Relaxed surfaces of LiBiO3 (C2/m)

Miller indices refer to the conventional cell with roughly a = 5.6 Å, b = 9.4 Å, c = 5.3 Å, beta = 113.9°. A slab's termination, or an adsorbate's site, needn't be the most stable one. Unless it was free, the lattice is the bulk crystal's, which may come from another functional.

A (001) slab with OH added as an adsorbate (Bi12HLi12O37, net moment 0.5 μB), relaxed in r2SCAN with the first 30 atoms held:
62
Lattice="-8.207 4.8198 0 -0.1424 -9.6397 0 0 0 22.635" pbc="T T F"
Li -8.342 -4.808 6.189
Li -2.824 -4.808 6.189
Li -5.512 0.012 6.189
O -1.906 -6.52 6.519
O -4.766 -4.841 6.519
O -7.335 -3.093 6.508
O -1.816 -3.093 6.508
O -4.594 -1.7 6.519
O -7.454 -0.021 6.519
O -1.935 -0.021 6.519
O -4.505 1.727 6.508
O -7.283 3.12 6.519
Bi -0.11 -6.421 7.636
Bi -5.554 -3.223 7.636
Bi -2.798 -1.601 7.636
Bi -8.242 1.597 7.636
Bi -2.723 1.597 7.636
Bi -5.486 3.219 7.636
O -1.078 -7.946 8.735
O -6.415 -4.812 8.735
O -0.896 -4.812 8.735
O -3.766 -3.127 8.735
O -3.584 0.008 8.735
O -6.454 1.693 8.735
O -3.851 -6.557 8.826
O -6.539 -1.737 8.826
O -1.02 -1.737 8.826
Li -8.306 -4.745 9.353
Li -2.787 -4.745 9.353
Li -5.475 0.075 9.353
Li -3.925 -6.721 10.765
Li -6.676 -1.934 10.781
Li -1.151 -1.916 10.777
O -2.969 -4.931 11.302
O -5.571 -0.112 11.283
O -0.076 -0.133 11.345
O -0.125 -3.569 11.398
O -5.709 -3.513 11.432
O -3.048 -1.858 11.395
O -2.86 1.271 11.445
O -5.652 3.046 11.358
O -0.317 -6.736 11.465
Bi -6.521 1.446 12.34
Bi -1.222 -5.098 12.505
Bi -6.65 -5.045 12.527
Bi -3.915 -3.432 12.508
Bi -3.81 -0.263 12.517
Bi -1.207 -8.295 12.565
O -4.864 -4.96 13.645
O -4.676 -1.822 13.646
O -7.334 2.947 13.585
O -2.04 -6.719 13.68
O -7.64 -3.631 13.719
O -2.157 -3.538 13.657
O -7.299 -0.235 13.678
O -2.032 -0.193 13.653
O -4.851 1.22 13.656
Li -1.094 -1.885 13.948
Li -3.965 -6.69 13.967
Li -6.548 -2.016 14.152
H -5.996 0.342 14.916
O -6.847 -0.136 15.065
